Relaxed surfaces of GaPd3Li4 (R3m)

Miller indices refer to the conventional cell with roughly a = 4.3 Å, c = 20.8 Å. A slab's termination, or an adsorbate's site, needn't be the most stable one. Unless it was free, the lattice is the bulk crystal's, which may come from another functional.

A (0001) slab (2 Ga, 8 Li and 6 Pd atoms), relaxed in r2SCAN with the first 6 atoms held:
16
Lattice="4.2613 0 0 -2.1307 3.6904 0 0 0 27.1878" pbc="T T F"
Pd 0 2.46 11.463
Ga 0 0 12.235
Li 2.131 1.23 13.169
Li 0 2.46 14.019
Pd 0 0 14.784
Li 2.131 1.23 15.783
Li 0 0 7.04
Pd 2.131 1.23 8.172
Li 0 2.46 8.8
Pd 0 0 9.704
Li 2.131 1.23 10.575
Pd 0 2.46 16.506
Li 0 0 17.384
Pd 2.131 1.23 18.532
Ga 0 2.46 18.969
Li 0 0 20.13

A (10-11) slab (3 Ga, 12 Li and 9 Pd atoms), relaxed in r2SCAN with the first 10 atoms held:
24
Lattice="4.2613 0 0 -2.1307 6.9882 0 0 0 24.7182" pbc="T T F"
Li 0 3.884 10.313
Li 0 1.31 10.773
Li 2.131 5.672 11.242
Pd 2.131 3.117 11.699
Ga 2.131 0.608 12.148
Pd 0 5.105 12.593
Li 0 2.581 13.045
Pd 0 0.065 13.495
Li 2.131 4.534 13.945
Li 2.131 1.96 14.406
Li 2.132 2.509 6.817
Li 0.004 5.116 7.466
Pd -0.001 2.518 8.236
Ga 0.001 0.017 8.515
Pd 2.134 4.488 8.845
Li 2.13 1.866 9.388
Pd 0 6.376 9.832
Li 0.001 6.263 14.805
Pd -0.001 3.765 15.385
Ga 0 1.301 15.863
Pd 2.131 5.721 16.192
Pd 2.13 0.544 16.835
Li 2.13 3.129 16.859
Li 0 5.124 17.64

A (11-20) slab (5 Ga, 20 Li and 15 Pd atoms), relaxed in r2SCAN:
40
Lattice="7.3058 0 0 -2.4856 6.9497 0 0 0 22.8027" pbc="T T F"
Li -0.031 5.466 6.579
Li 4.748 1.606 6.917
Li 2.597 3.526 6.918
Ga 4.78 6.903 7.109
Li 0.034 2.63 7.193
Pd 2.454 6.052 7.323
Pd 2.243 0.89 7.36
Pd 4.954 4.444 7.383
Pd 1.045 4.339 9.036
Pd 3.649 2.569 9.143
Pd 6.129 0.881 9.246
Li -1.169 6.053 9.249
Li 3.714 0.026 9.31
Ga 6.034 3.4 9.332
Li 1.216 1.796 9.375
Li 3.52 5.134 9.358
Pd 2.358 0.78 11.401
Li 4.761 1.726 11.401
Li -0.037 2.561 11.401
Li 2.455 3.486 11.401
Pd 4.879 4.349 11.401
Li 0.034 5.129 11.401
Pd 2.381 6.096 11.401
Ga 4.769 6.915 11.401
Li 1.216 1.796 13.428
Li 3.52 5.134 13.444
Li 3.714 0.026 13.492
Ga 6.034 3.4 13.471
Pd 6.129 0.881 13.556
Li -1.169 6.053 13.554
Pd 3.649 2.569 13.66
Pd 1.045 4.339 13.766
Pd 2.243 0.89 15.442
Pd 4.954 4.444 15.419
Pd 2.454 6.052 15.48
Li 0.034 2.63 15.61
Ga 4.78 6.903 15.694
Li 4.748 1.606 15.885
Li 2.597 3.526 15.885
Li -0.031 5.466 16.224

A (01-12) slab (3 Ga, 12 Li and 9 Pd atoms), relaxed in r2SCAN with the first 8 atoms held:
24
Lattice="4.2613 0 0 0 7.3058 0 0 0 23.8409" pbc="T T F"
Pd 2.131 1.155 10.615
Li 0 4.831 10.623
Ga 2.131 3.538 11.467
Li 0 7.293 11.504
Pd 2.131 5.938 12.325
Pd 0 2.397 12.365
Li 2.131 1.076 13.199
Li 0 4.803 13.226
Li 2.131 5.926 6.941
Pd 0 2.485 7.376
Li 2.131 1.251 7.97
Ga 0 4.818 8.095
Pd 0 7.21 8.703
Pd 2.131 3.672 8.87
Li 2.131 6.098 9.678
Li 0 2.304 9.791
Li 2.131 3.588 14.121
Pd 0 7.226 14.195
Li 2.131 6.069 15.036
Ga 0 2.328 15.12
Pd 2.131 1.206 15.64
Pd 0 4.744 15.634
Li 0 0.009 16.832
Li 2.131 3.522 16.858
